Relaxed point defects in NaTbS2 (R-3m)

Each is one defect in a periodic cell, named by the atoms that it adds and removes. Nearby atoms may have rearranged, and its site needn't be the most stable one. Unless it was free, the lattice is the bulk crystal's, which may come from another functional.

One S vacancy (Na12S23Tb12, charge +1, atomic moments summing to 0.4 μB), loosely relaxed in r2SCAN:
47
Lattice="-7.9807 2.3038 -6.6209 -1.9952 -8.0634 -6.6209 -9.9759 1.1519 6.6209" pbc="T T T"
Na -9.972 -5.756 -13.234
Tb -9.974 -3.387 -10.016
S -6.025 -5.774 -8.417
S -11.94 -2.327 -8.429
S -8.012 -2.331 -8.417
Na -15.945 -4.595 -6.647
Na -12.064 -4.563 -6.564
Na -7.899 -4.56 -6.568
Na -9.967 -1.171 -6.638
S -9.981 -3.459 -4.85
S -7.989 -6.911 -4.844
S -3.978 -6.912 -4.819
S -17.963 -3.458 -4.821
S -13.979 -3.455 -4.819
S -5.969 -3.442 -4.821
S -11.978 -0.005 -4.844
S -7.976 0.012 -4.818
Tb -10.036 1.119 -3.41
Tb -5.928 1.124 -3.394
Tb -13.949 -5.761 -3.298
Tb -5.988 -5.759 -3.318
Tb -9.963 -5.746 -3.311
Tb -15.967 -2.306 -3.3
Tb -11.982 -2.324 -3.3
Tb -7.987 -2.306 -3.318
Tb -3.985 -2.304 -3.284
Tb -13.988 1.151 -3.301
S -11.968 -4.607 -1.784
S -7.969 -4.601 -1.791
S -13.964 -1.151 -1.792
S -9.968 -1.105 -1.812
S -5.989 -1.113 -1.812
S -1.993 -1.147 -1.782
S -15.959 2.31 -1.788
S -11.929 2.29 -1.814
Na -6.001 -3.463 0
Na -13.98 -3.441 -0.021
Na -9.958 -3.447 -0.026
Na -15.954 -0.014 -0.023
Na -11.956 0.013 -0.013
Na -4.008 0.018 -0.013
Na -7.987 -0.096 0.055
S -11.964 -2.298 1.776
S -7.989 -2.311 1.802
S -13.96 1.157 1.78
S -9.964 1.159 1.783
Tb -9.973 -1.135 3.325

One Tb vacancy (Na12S24Tb11, charge -3), relaxed in r2SCAN:
47
Lattice="-7.9807 2.3038 -6.6209 -1.9952 -8.0634 -6.6209 -9.9759 1.1519 6.6209" pbc="T T T"
Tb -9.981 -3.451 -9.934
S -9.985 -5.772 -8.411
S -6.003 -5.759 -8.435
S -11.947 -2.308 -8.434
S -7.981 -2.328 -8.437
Na -16.019 -4.567 -6.721
Na -4.007 -4.611 -6.641
Na -5.993 -1.173 -6.638
Na -9.965 -1.139 -6.61
Na -11.904 -4.65 -6.522
Na -8.056 -4.658 -6.532
S -7.842 -6.984 -4.913
S -9.965 -3.305 -4.913
S -3.967 -6.923 -4.817
S -17.947 -3.452 -4.836
S -13.972 -3.464 -4.848
S -5.976 -3.458 -4.849
S -11.978 -0.013 -4.807
S -7.977 0.02 -4.817
Tb -13.852 -5.763 -3.32
Tb -6.094 -5.773 -3.308
Tb -11.915 -2.403 -3.315
Tb -8.039 -2.4 -3.311
Tb -15.943 -2.301 -3.302
Tb -3.986 -2.307 -3.316
Tb -9.992 1.142 -3.325
Tb -5.978 1.137 -3.315
Tb -14.015 1.244 -3.313
S -9.97 -1.151 -1.782
S -2.003 -1.16 -1.774
S -13.954 -1.15 -1.823
S -5.972 -1.139 -1.813
S -11.963 2.302 -1.775
S -12.109 -4.541 -1.719
S -7.827 -4.523 -1.714
S -15.97 2.143 -1.717
Na -11.891 -6.869 -0.1
Na -9.975 -3.536 -0.108
Na -5.951 -3.441 -0.006
Na -12.002 -0.025 -0.005
Na -3.973 -0.008 0.014
Na -7.984 0.067 0.099
S -10.124 1.063 1.7
S -11.98 -2.331 1.803
S -7.984 -2.312 1.777
S -13.988 1.15 1.802
Tb -9.92 -1.058 3.3

One interstitial S atom (Na12S25Tb12, charge -2), loosely relaxed in r2SCAN:
49
Lattice="-7.9807 2.3038 -6.6209 -1.9952 -8.0634 -6.6209 -9.9759 1.1519 6.6209" pbc="T T T"
Na -9.981 -5.763 -13.182
Tb -9.982 -3.518 -9.744
S -5.958 -5.746 -8.378
S -11.969 -2.259 -8.355
S -7.958 -2.286 -8.38
S -10.094 -5.828 -8.257
Na -3.994 -4.686 -6.622
Na -16.01 -4.622 -6.58
Na -11.973 -4.574 -6.571
Na -7.981 -4.606 -6.554
Na -13.916 -1.123 -6.613
Na -9.963 -1.112 -6.602
Na -6.054 -1.115 -6.629
S -13.982 -3.472 -4.854
S -4.005 -6.971 -4.762
S -7.894 -6.881 -4.786
S -9.908 -3.399 -4.786
S -5.972 -3.445 -4.843
S -11.998 -0.014 -4.795
S -8.037 0.017 -4.763
S -17.992 -3.475 -4.73
Tb -3.86 -2.229 -3.48
Tb -13.955 -5.878 -3.447
Tb -5.929 -5.717 -3.282
Tb -11.971 -2.363 -3.347
Tb -16.004 -2.326 -3.313
Tb -7.918 -2.276 -3.284
Tb -9.983 1.146 -3.295
Tb -14.02 1.18 -3.346
Tb -9.879 -5.702 -3.139
Tb -6.041 1.178 -3.123
S -14.012 -1.181 -1.858
S -11.988 -4.609 -1.781
S -9.959 -1.213 -1.808
S -15.971 2.293 -1.781
S -12.015 2.346 -1.807
S -7.863 -4.541 -1.702
S -5.948 -1.174 -1.737
S -1.971 -1.14 -1.633
Na -12.009 -0.026 -0.662
Na -10.012 -3.492 0.038
Na -7.95 -0.021 0.049
Na -3.948 -0.011 0.016
S -12.019 -2.801 1.812
S -8.003 -2.309 1.765
S -11.931 0.023 1.751
S -14.423 1.356 1.809
S -9.507 1.421 1.818
Tb -10.071 -1.081 3.171

One interstitial S atom (Na12S25Tb12, charge -1, atomic moments summing to 0.7 μB), loosely relaxed in r2SCAN:
49
Lattice="-7.9807 2.3038 -6.6209 -1.9952 -8.0634 -6.6209 -9.9759 1.1519 6.6209" pbc="T T T"
Tb -10.001 -3.512 -9.805
S -5.992 -5.752 -8.39
S -11.969 -2.257 -8.368
S -7.978 -2.312 -8.391
S -10.068 -5.813 -8.3
Na -4.026 -4.673 -6.616
Na -15.989 -4.646 -6.57
Na -11.977 -4.558 -6.608
Na -7.987 -4.611 -6.56
Na -6.059 -1.154 -6.619
Na -13.928 -1.13 -6.607
Na -9.968 -1.139 -6.597
Na -7.994 2.295 -6.56
S -4.013 -6.957 -4.78
S -7.933 -6.879 -4.775
S -18.006 -3.484 -4.774
S -13.983 -3.491 -4.846
S -9.925 -3.433 -4.775
S -5.967 -3.445 -4.82
S -11.998 -0.016 -4.807
S -8.03 0.003 -4.781
Tb -11.979 -2.354 -3.351
Tb -3.862 -2.229 -3.425
Tb -14.014 1.169 -3.351
Tb -13.959 -5.808 -3.338
Tb -5.94 -5.723 -3.284
Tb -16.017 -2.335 -3.337
Tb -7.927 -2.283 -3.286
Tb -9.989 1.143 -3.302
Tb -6.046 1.158 -3.183
Tb -9.872 -5.7 -3.11
S -14.048 -1.201 -1.872
S -11.987 -4.596 -1.753
S -9.974 -1.202 -1.809
S -15.96 2.284 -1.754
S -12.013 2.329 -1.808
S -7.887 -4.552 -1.69
S -5.944 -1.174 -1.748
S -1.985 -1.147 -1.641
Na -12.09 -0.071 -0.667
Na -7.938 -0.032 0.012
Na -3.974 -0.001 0.022
Na -10.027 -3.461 0.053
S -11.617 0.211 1.706
S -12.058 -2.657 1.819
S -8.02 -2.301 1.774
S -14.319 1.254 1.817
S -9.53 1.406 1.812
Tb -10.017 -1.12 3.278

One interstitial Tb atom (Na12S24Tb13, charge +3), loosely relaxed in r2SCAN:
49
Lattice="-7.9807 2.3038 -6.6209 -1.9952 -8.0634 -6.6209 -9.9759 1.1519 6.6209" pbc="T T T"
Tb -10.007 -3.53 -9.87
S -6.009 -5.776 -8.472
S -8.005 -2.316 -8.473
S -10.017 -5.784 -8.379
S -11.964 -2.366 -8.303
Na -4.004 -5.342 -6.776
Na -6.631 -0.798 -6.773
Na -15.967 -4.578 -6.658
Na -8.004 -4.621 -6.661
Na -19.918 -4.589 -6.589
Na -11.932 -4.588 -6.578
Na -9.971 -1.188 -6.552
Na -14.032 -1.184 -6.549
S -13.979 -3.495 -4.858
S -11.983 -0.008 -4.863
S -4.007 -6.955 -4.757
S -7.935 -6.848 -4.847
S -18.026 -3.496 -4.844
S -9.899 -3.45 -4.847
S -5.904 -3.408 -4.796
S -8.027 0.008 -4.755
Tb -16.042 -2.351 -3.432
Tb -11.918 -2.346 -3.433
Tb -13.976 1.218 -3.433
Tb -13.902 -5.724 -3.31
Tb -9.899 -5.717 -3.296
Tb -10.02 1.127 -3.312
Tb -6.065 1.163 -3.25
Tb -5.98 -5.792 -3.243
Tb -8.008 -2.283 -3.243
Tb -3.969 -2.292 -2.794
S -13.985 -1.163 -2.008
S -11.935 -4.592 -1.815
S -7.934 -4.58 -1.776
S -10.003 -1.191 -1.799
S -15.929 2.325 -1.814
S -12.018 2.3 -1.801
S -6.036 -1.113 -1.686
S -1.903 -1.1 -1.702
Na -11.325 0.375 -0.122
Na -9.955 -3.475 -0.035
Na -7.942 0.022 0.042
Na -4.017 0.019 0.067
Tb -13.96 -1.147 0.537
S -12.043 -2.263 1.839
S -8.024 -2.294 1.765
S -13.967 1.071 1.839
S -9.9 1.196 1.855
Tb -9.913 -1.113 3.312

One interstitial Tb atom (Na12S24Tb13, charge +2, atomic moments summing to 0.7 μB), loosely relaxed in r2SCAN:
49
Lattice="-7.9807 2.3038 -6.6209 -1.9952 -8.0634 -6.6209 -9.9759 1.1519 6.6209" pbc="T T T"
Tb -10.015 -3.508 -9.87
S -6.007 -5.768 -8.466
S -7.999 -2.319 -8.464
S -10.007 -5.776 -8.378
S -11.962 -2.367 -8.305
Na -4.002 -5.34 -6.777
Na -6.627 -0.798 -6.773
Na -19.917 -4.588 -6.591
Na -15.973 -4.583 -6.639
Na -11.928 -4.572 -6.58
Na -7.994 -4.616 -6.643
Na -14.008 -1.175 -6.565
Na -10.002 -1.169 -6.579
S -13.973 -3.496 -4.855
S -11.975 -0.004 -4.854
S -4.01 -6.96 -4.764
S -7.932 -6.86 -4.842
S -18.027 -3.497 -4.832
S -9.908 -3.442 -4.843
S -5.941 -3.427 -4.776
S -8.033 0.009 -4.762
Tb -16.025 -2.341 -3.419
Tb -11.927 -2.335 -3.415
Tb -13.974 1.203 -3.417
Tb -13.919 -5.751 -3.313
Tb -9.903 -5.719 -3.301
Tb -10.016 1.13 -3.298
Tb -5.969 -5.77 -3.24
Tb -7.981 -2.286 -3.242
Tb -6.052 1.144 -3.246
Tb -3.976 -2.297 -2.907
S -13.982 -1.163 -2.009
S -11.934 -4.596 -1.82
S -7.952 -4.591 -1.765
S -9.993 -1.189 -1.789
S -15.932 2.328 -1.819
S -12.016 2.307 -1.79
S -6.036 -1.11 -1.681
S -1.897 -1.093 -1.69
Na -11.348 0.359 -0.116
Na -9.96 -3.476 -0.02
Na -7.929 0.019 0.041
Na -4.018 -0.015 0.041
Tb -13.967 -1.152 0.549
S -12.008 -2.281 1.832
S -8.019 -2.292 1.766
S -13.968 1.11 1.831
S -9.9 1.196 1.839
Tb -9.948 -1.117 3.308

S in place of one Na atom (Na11S25Tb12, charge +1), relaxed in r2SCAN:
48
Lattice="-7.9807 2.3038 -6.6209 -1.9952 -8.0634 -6.6209 -9.9759 1.1519 6.6209" pbc="T T T"
Tb -10.105 -3.421 -9.897
S -6.043 -5.753 -8.501
S -7.979 -2.377 -8.49
S -9.969 -5.753 -8.437
S -12.003 -2.279 -8.36
Na -15.978 -4.689 -6.683
Na -11.975 -4.641 -6.603
Na -7.985 -4.624 -6.637
Na -9.921 -1.125 -6.641
Na -6.036 -1.14 -6.627
Na -4.073 -4.631 -6.536
S -18.196 -3.419 -5.111
S -11.922 -0.041 -4.887
S -7.969 -6.917 -4.848
S -10.002 -3.525 -4.775
S -6.033 -3.464 -4.812
S -7.996 -0.031 -4.815
S -4.131 -6.865 -4.724
S -13.909 -3.505 -4.746
Tb -11.91 -2.201 -3.385
Tb -13.917 1.135 -3.379
Tb -14.034 -5.856 -3.316
Tb -9.931 -5.868 -3.303
Tb -15.831 -2.255 -3.258
Tb -8.005 -2.322 -3.295
Tb -4.016 -2.321 -3.316
Tb -6.052 1.07 -3.315
Tb -9.968 1.196 -3.333
Tb -6.033 -5.751 -3.24
S -15.863 2.145 -1.928
S -13.918 -1.195 -1.8
S -2.009 -1.184 -1.817
S -10.001 -1.129 -1.787
S -6.004 -1.144 -1.784
S -11.985 2.269 -1.777
S -8.04 -4.627 -1.735
S -11.894 -4.785 -1.491
S -11.546 -6.271 -0.024
Na -6.003 -3.474 -0.013
Na -9.902 -3.267 0
Na -11.976 0.009 0.01
Na -7.988 0.015 0.005
Na -3.938 0.011 -0.007
S -7.96 -2.366 1.759
S -12 -2.319 1.777
S -14.001 1.147 1.785
S -9.99 1.153 1.819
Tb -9.969 -1.174 3.3

S in place of one Na atom (Na11S25Tb12, charge +3), loosely relaxed in r2SCAN:
48
Lattice="-7.9807 2.3038 -6.6209 -1.9952 -8.0634 -6.6209 -9.9759 1.1519 6.6209" pbc="T T T"
Tb -9.963 -3.375 -9.825
S -9.97 -5.749 -8.473
S -6.051 -5.741 -8.497
S -7.948 -2.354 -8.439
S -11.986 -2.349 -8.443
Na -15.898 -4.7 -6.671
Na -11.963 -4.636 -6.61
Na -8.004 -4.629 -6.638
Na -4.075 -4.456 -6.599
Na -9.943 -1.126 -6.644
Na -6.013 -1.114 -6.61
S -3.645 -7.034 -5.212
S -18.304 -3.583 -5.213
S -11.941 0.044 -4.888
S -7.939 -6.891 -4.832
S -10.043 -3.516 -4.755
S -6.021 -3.5 -4.827
S -7.992 -0.053 -4.832
S -13.939 -3.482 -4.736
Tb -11.942 -2.131 -3.454
Tb -14.07 -5.859 -3.33
Tb -9.953 -5.854 -3.328
Tb -8.011 -2.326 -3.323
Tb -4.002 -2.335 -3.334
Tb -6.033 1.029 -3.294
Tb -9.919 1.082 -3.296
Tb -13.94 1.2 -3.328
Tb -6.137 -5.652 -3.184
Tb -15.778 -2.206 -3.184
S -11.889 2.338 -1.886
S -10.005 -1.161 -1.802
S -6.016 -1.189 -1.801
S -2.036 -1.182 -1.797
S -13.875 -1.128 -1.771
S -15.917 2.277 -1.794
S -8.037 -4.617 -1.727
S -11.977 -4.954 -1.341
Na -4.056 -0.043 -0.108
Na -6.003 -3.436 0.012
Na -9.91 -3.278 0.036
Na -11.932 0.015 0.03
Na -7.98 -0.004 0.01
S -11.97 -6.393 0.193
S -11.964 -2.335 1.799
S -7.961 -2.332 1.824
S -13.995 1.133 1.772
S -9.988 1.164 1.832
Tb -9.974 -1.142 3.341

S in place of one Na atom (Na11S25Tb12, charge -1), loosely relaxed in r2SCAN:
48
Lattice="-7.9807 2.3038 -6.6209 -1.9952 -8.0634 -6.6209 -9.9759 1.1519 6.6209" pbc="T T T"
Tb -9.967 -3.473 -9.963
S -9.948 -5.749 -8.414
S -5.98 -5.735 -8.36
S -11.97 -2.307 -8.428
S -7.982 -2.291 -8.414
Na -15.935 -4.6 -6.572
Na -11.977 -4.623 -6.596
Na -8.014 -4.59 -6.621
Na -13.916 -1.161 -6.62
Na -9.949 -1.159 -6.602
S -6.056 -3.489 -4.872
S -8.019 -6.87 -4.801
S -4.016 -6.873 -4.802
S -13.946 -3.511 -4.764
S -9.972 -3.461 -4.825
S -17.908 -3.435 -4.785
S -11.936 0.025 -4.846
S -7.949 -0.047 -4.764
Tb -4.102 -2.362 -3.456
Tb -9.932 1.173 -3.357
Tb -5.981 -5.773 -3.279
Tb -15.928 -2.332 -3.283
Tb -11.969 -2.277 -3.324
Tb -8.011 -2.297 -3.279
Tb -13.919 1.147 -3.317
Tb -5.959 1.154 -3.339
Tb -9.99 -5.748 -3.228
Tb -13.877 -5.853 -3.084
S -11.905 -4.441 -1.781
S -5.989 -1.166 -1.802
S -13.948 -1.131 -1.771
S -9.966 -1.112 -1.778
S -15.754 2.313 -1.81
S -11.924 2.301 -1.787
S -7.961 -4.598 -1.75
S -2.648 -1.136 -1.547
Na -13.925 -3.48 0
Na -9.959 -3.483 0.012
Na -11.952 0.036 0
Na -7.995 0.027 0.001
Na -16 0.093 -0.016
Na -4.162 0.176 0.162
S -11.945 -2.266 1.814
S -7.915 -2.315 1.783
S -13.913 1.161 1.808
S -9.98 1.155 1.81
Tb -9.875 -1.175 3.289
S -10.579 0.363 5.312

S in place of one Na atom (Na11S25Tb12, charge -3), loosely relaxed in r2SCAN:
48
Lattice="-7.9807 2.3038 -6.6209 -1.9952 -8.0634 -6.6209 -9.9759 1.1519 6.6209" pbc="T T T"
S -9.962 -5.75 -11.944
Tb -9.971 -3.647 -10.307
S -9.968 -5.758 -8.468
S -6.03 -5.774 -8.462
S -8.015 -2.338 -8.465
S -11.927 -2.316 -8.442
Na -11.916 -4.636 -6.67
Na -9.96 -1.212 -6.703
Na -15.946 -4.661 -6.634
Na -8.006 -4.627 -6.633
Na -4.025 -4.632 -6.647
Na -6.022 -1.172 -6.648
Na -13.964 -1.145 -6.594
S -4.456 -6.682 -4.853
S -17.497 -3.188 -4.864
S -8.012 -0.517 -4.851
S -11.972 -0.001 -4.919
S -8.065 -6.871 -4.787
S -9.983 -3.55 -4.789
S -6.026 -3.478 -4.772
S -13.888 -3.446 -4.825
Tb -9.807 1.25 -3.709
Tb -6.145 1.254 -3.689
Tb -13.989 -5.752 -3.292
Tb -11.913 -2.286 -3.33
Tb -4.015 -2.322 -3.34
Tb -13.921 1.193 -3.329
Tb -10.038 -5.795 -3.221
Tb -6.049 -5.725 -3.152
Tb -7.983 -2.379 -3.15
Tb -15.87 -2.253 -3.182
S -2.04 -1.177 -1.866
S -12.023 -4.549 -1.816
S -13.849 -1.085 -1.751
S -9.97 -1.083 -1.817
S -5.971 -1.11 -1.824
S -15.937 2.23 -1.82
S -11.912 2.276 -1.815
S -8.086 -4.671 -1.644
Na -4.033 0.038 -0.082
Na -7.973 0.056 -0.051
Na -10.017 -3.42 -0.019
Na -11.9 0.038 -0.04
S -11.971 -2.295 1.717
S -13.958 1.144 1.719
S -7.934 -2.242 1.801
S -9.996 1.139 1.807
Tb -9.981 -1.176 3.33

S in place of one Na atom (Na11S25Tb12, charge -2, atomic moments summing to 0.7 μB), loosely relaxed in r2SCAN:
48
Lattice="-7.9807 2.3038 -6.6209 -1.9952 -8.0634 -6.6209 -9.9759 1.1519 6.6209" pbc="T T T"
S -9.663 -5.575 -11.97
Tb -9.976 -3.58 -10.202
S -9.968 -5.757 -8.453
S -6.041 -5.782 -8.458
S -11.945 -2.325 -8.461
S -8.026 -2.342 -8.458
Na -15.922 -4.664 -6.654
Na -11.938 -4.631 -6.662
Na -9.996 -1.207 -6.698
Na -4.022 -4.66 -6.635
Na -8.01 -4.627 -6.633
Na -13.968 -1.15 -6.61
Na -6.044 -1.157 -6.635
S -4.37 -6.794 -4.858
S -17.545 -3.22 -4.879
S -8.066 -0.388 -4.857
S -11.973 -0.002 -4.893
S -8.054 -6.884 -4.809
S -9.988 -3.534 -4.81
S -6.028 -3.481 -4.805
S -13.922 -3.446 -4.826
Tb -9.847 1.225 -3.584
Tb -6.093 1.215 -3.584
Tb -13.979 -5.755 -3.289
Tb -11.933 -2.301 -3.333
Tb -4.015 -2.319 -3.349
Tb -13.945 1.183 -3.333
Tb -10.043 -5.799 -3.239
Tb -6.045 -5.743 -3.218
Tb -7.997 -2.366 -3.219
Tb -15.871 -2.253 -3.187
S -2.043 -1.18 -1.86
S -12.015 -4.557 -1.814
S -13.886 -1.107 -1.755
S -9.978 -1.089 -1.823
S -5.99 -1.12 -1.843
S -15.938 2.24 -1.813
S -11.917 2.27 -1.824
S -8.06 -4.655 -1.695
Na -4.049 0.007 -0.078
Na -10.005 -3.399 -0.033
Na -11.927 0.026 -0.039
Na -7.983 0.038 -0.041
S -11.972 -2.303 1.726
S -13.967 1.149 1.727
S -7.951 -2.273 1.796
S -10.006 1.134 1.797
Tb -9.977 -1.166 3.333

S in place of one Tb atom (Na12S25Tb11, charge +1), loosely relaxed in r2SCAN:
48
Lattice="-7.9807 2.3038 -6.6209 -1.9952 -8.0634 -6.6209 -9.9759 1.1519 6.6209" pbc="T T T"
Tb -9.998 -3.479 -9.975
S -9.976 -5.771 -8.453
S -6.017 -5.772 -8.408
S -11.947 -2.295 -8.414
S -7.979 -2.298 -8.435
Na -11.942 -4.585 -6.658
Na -8.007 -4.57 -6.65
Na -9.974 -1.133 -6.66
Na -15.969 -4.57 -6.645
Na -4.018 -4.627 -6.612
Na -6.003 -1.259 -6.553
Na -13.973 -1.167 -6.625
S -4.068 -6.908 -4.835
S -17.975 -3.468 -4.848
S -13.957 -3.482 -4.837
S -5.988 -3.487 -4.816
S -8.001 -0.059 -4.849
S -11.999 -0.013 -4.839
S -8.305 -6.744 -4.677
S -9.97 -3.696 -4.74
S -9.967 -5.95 -3.503
Tb -15.967 -2.331 -3.35
Tb -5.993 1.128 -3.353
Tb -11.961 -2.401 -3.281
Tb -7.987 -2.38 -3.265
Tb -3.978 -2.297 -3.34
Tb -13.97 1.098 -3.302
Tb -9.995 1.137 -3.336
Tb -13.966 -5.709 -3.244
Tb -5.992 -5.721 -3.208
S -15.967 2.512 -1.952
S -12.006 -4.625 -1.778
S -7.981 -4.637 -1.784
S -9.992 -1.154 -1.801
S -5.968 -1.155 -1.8
S -1.964 -1.162 -1.831
S -14.004 -1.149 -1.81
S -11.993 2.274 -1.796
Na -9.981 -3.529 -0.076
Na -12.091 -0.082 -0.108
Na -7.982 -0.051 -0.09
Na -3.869 -0.089 -0.108
Na -11.979 -6.875 -0.033
S -11.941 -2.274 1.765
S -7.984 -2.303 1.782
S -13.916 1.15 1.763
S -9.639 1.316 1.945
Tb -9.969 -1.199 3.308

S in place of one Tb atom (Na12S25Tb11, charge -1), loosely relaxed in r2SCAN:
48
Lattice="-7.9807 2.3038 -6.6209 -1.9952 -8.0634 -6.6209 -9.9759 1.1519 6.6209" pbc="T T T"
Tb -9.99 -3.461 -9.928
S -9.991 -5.762 -8.401
S -6.047 -5.739 -8.391
S -11.923 -2.274 -8.403
S -7.964 -2.282 -8.438
Na -4.045 -4.6 -6.609
Na -15.912 -4.49 -6.629
Na -11.896 -4.546 -6.562
Na -5.995 -1.231 -6.585
Na -9.952 -1.135 -6.602
Na -8.058 -4.563 -6.55
S -7.788 -6.912 -4.901
S -9.977 -3.31 -4.901
S -4.005 -6.902 -4.787
S -13.963 -3.464 -4.817
S -17.962 -3.445 -4.827
S -5.97 -3.44 -4.826
S -11.98 0.007 -4.834
S -7.977 0.033 -4.842
Tb -13.972 1.139 -3.408
Tb -11.91 -2.396 -3.306
Tb -8.041 -2.397 -3.31
Tb -15.949 -2.314 -3.315
Tb -3.99 -2.282 -3.312
Tb -9.991 1.147 -3.311
Tb -5.997 1.145 -3.327
Tb -13.948 -5.69 -3.204
Tb -6.017 -5.7 -3.207
S -1.957 -1.162 -1.798
S -13.998 -1.097 -1.822
S -9.979 -1.138 -1.772
S -5.964 -1.123 -1.809
S -12.008 2.293 -1.789
S -16.003 2.447 -1.802
S -12.131 -4.523 -1.695
S -7.84 -4.53 -1.707
Na -9.975 -3.566 -0.133
Na -12.061 -0.042 -0.072
Na -7.978 -0.049 -0.06
Na -12.023 -6.773 0.01
Na -5.949 -3.441 -0.013
Na -3.929 -0.033 -0.033
S -10.131 1.127 1.749
S -8.004 -2.353 1.753
S -11.983 -2.315 1.775
S -13.965 1.17 1.783
S -8.004 1.085 2.872
Tb -10.001 -1.195 3.222

S in place of one Tb atom (Na12S25Tb11, charge -3), relaxed in r2SCAN:
48
Lattice="-7.9807 2.3038 -6.6209 -1.9952 -8.0634 -6.6209 -9.9759 1.1519 6.6209" pbc="T T T"
Tb -9.963 -3.406 -9.932
S -5.995 -5.712 -8.484
S -7.971 -2.27 -8.452
S -9.988 -5.731 -8.421
S -11.937 -2.265 -8.437
Na -11.906 -4.602 -6.552
Na -8.05 -4.621 -6.562
Na -15.912 -4.491 -6.642
Na -9.952 -1.107 -6.617
Na -6.029 -1.407 -6.545
S -7.658 -6.945 -5.098
S -17.948 -3.412 -4.852
S -13.963 -3.403 -4.871
S -9.959 -3.284 -4.92
S -3.936 -6.883 -4.809
S -5.963 -3.445 -4.826
S -11.985 0.045 -4.812
S -7.993 0.036 -4.809
Tb -13.864 -5.716 -3.378
Tb -14.054 1.341 -3.352
Tb -6.081 -5.749 -3.333
Tb -11.916 -2.359 -3.329
Tb -8.045 -2.373 -3.296
Tb -15.95 -2.252 -3.331
Tb -3.967 -2.271 -3.313
Tb -10.001 1.174 -3.321
Tb -5.988 1.172 -3.324
S -13.97 -1.104 -1.862
S -9.976 -1.123 -1.79
S -5.964 -1.109 -1.826
S -1.955 -1.104 -1.803
S -12.003 2.345 -1.805
S -12.14 -4.498 -1.729
S -7.807 -4.492 -1.706
S -15.966 2.005 -1.256
Na -9.983 -3.502 -0.122
Na -12.113 -0.033 -0.081
Na -3.872 0.004 -0.075
Na -11.987 -6.777 -0.012
Na -13.992 -3.436 -0.02
Na -5.933 -3.379 -0.006
Na -7.982 0.142 0.102
S -10.301 1.096 1.507
S -11.96 -2.279 1.804
S -7.991 -2.278 1.761
S -14.025 1.163 1.793
Tb -9.882 -0.961 3.264
S -7.977 0.902 3.673

S in place of one Tb atom (Na12S25Tb11, charge -5), loosely relaxed in r2SCAN:
48
Lattice="-7.9807 2.3038 -6.6209 -1.9952 -8.0634 -6.6209 -9.9759 1.1519 6.6209" pbc="T T T"
Tb -9.942 -3.397 -9.927
S -5.968 -5.715 -8.465
S -7.935 -2.327 -8.457
S -9.953 -5.745 -8.42
S -11.92 -2.304 -8.397
Na -15.941 -4.632 -6.692
Na -8.009 -4.635 -6.571
Na -13.885 -1.105 -6.602
Na -9.887 -1.101 -6.639
Na -11.863 -4.731 -6.491
Na -4.194 -4.558 -6.498
Na -6.055 -1.363 -6.495
S -9.886 -3.262 -4.953
S -7.769 -6.939 -4.948
S -13.903 -3.476 -4.89
S -17.93 -3.444 -4.864
S -3.939 -6.889 -4.788
S -5.963 -3.444 -4.769
S -11.928 0.025 -4.841
S -7.941 0.026 -4.79
Tb -13.512 -5.79 -3.351
Tb -15.935 -2.289 -3.364
Tb -6.068 -5.764 -3.277
Tb -11.89 -2.401 -3.336
Tb -8.023 -2.378 -3.271
Tb -3.9 -2.26 -3.261
Tb -5.922 1.148 -3.305
Tb -9.964 1.156 -3.335
Tb -14.013 1.265 -3.335
S -10.974 -6.351 -3.066
S -13.974 -1.164 -1.996
S -9.95 -1.135 -1.833
S -5.95 -1.114 -1.779
S -11.942 2.316 -1.833
S -7.791 -4.503 -1.665
S -1.977 -1.139 -1.724
S -12.284 -4.139 -1.445
S -15.698 1.782 -1.434
Na -11.617 -6.723 -0.367
Na -12.388 -0.206 -0.17
Na -9.989 -3.422 -0.069
Na -3.902 0.059 -0.014
Na -8.035 0.165 0.139
S -10.539 0.822 1.168
S -7.964 -2.241 1.727
S -11.989 -2.306 1.866
S -13.977 1.132 1.875
Tb -9.774 -0.764 3.28

S in place of one Tb atom (Na12S25Tb11, charge -2, atomic moments summing to 0.7 μB), loosely relaxed in r2SCAN:
48
Lattice="-7.9807 2.3038 -6.6209 -1.9952 -8.0634 -6.6209 -9.9759 1.1519 6.6209" pbc="T T T"
Tb -9.973 -3.408 -9.926
S -9.985 -5.731 -8.422
S -6.01 -5.725 -8.443
S -11.938 -2.262 -8.424
S -7.963 -2.261 -8.447
Na -8.056 -4.596 -6.552
Na -4.021 -4.588 -6.634
Na -15.898 -4.458 -6.607
Na -6.006 -1.326 -6.568
Na -9.946 -1.107 -6.614
Na -11.898 -4.581 -6.548
S -7.738 -6.942 -5.021
S -9.965 -3.287 -4.911
S -3.974 -6.883 -4.796
S -17.957 -3.415 -4.826
S -13.953 -3.418 -4.84
S -5.963 -3.437 -4.828
S -11.986 0.036 -4.824
S -7.981 0.047 -4.825
Tb -13.999 1.234 -3.387
Tb -13.893 -5.709 -3.313
Tb -6.055 -5.719 -3.277
Tb -11.903 -2.368 -3.316
Tb -8.042 -2.374 -3.304
Tb -15.948 -2.274 -3.317
Tb -3.972 -2.268 -3.315
Tb -9.994 1.165 -3.312
Tb -5.984 1.166 -3.327
S -13.975 -1.099 -1.844
S -9.972 -1.124 -1.778
S -5.962 -1.11 -1.821
S -1.947 -1.125 -1.807
S -12.011 2.33 -1.799
S -12.128 -4.511 -1.719
S -7.827 -4.505 -1.711
S -15.984 2.192 -1.39
Na -9.979 -3.524 -0.122
Na -12.083 -0.027 -0.072
Na -3.897 -0.009 -0.057
Na -12.03 -6.747 0.023
Na -5.942 -3.402 -0.017
Na -7.98 0.074 0.033
S -10.229 1.106 1.582
S -11.96 -2.281 1.789
S -7.986 -2.313 1.753
S -14 1.175 1.782
Tb -9.927 -1.054 3.221
S -7.962 0.94 3.448
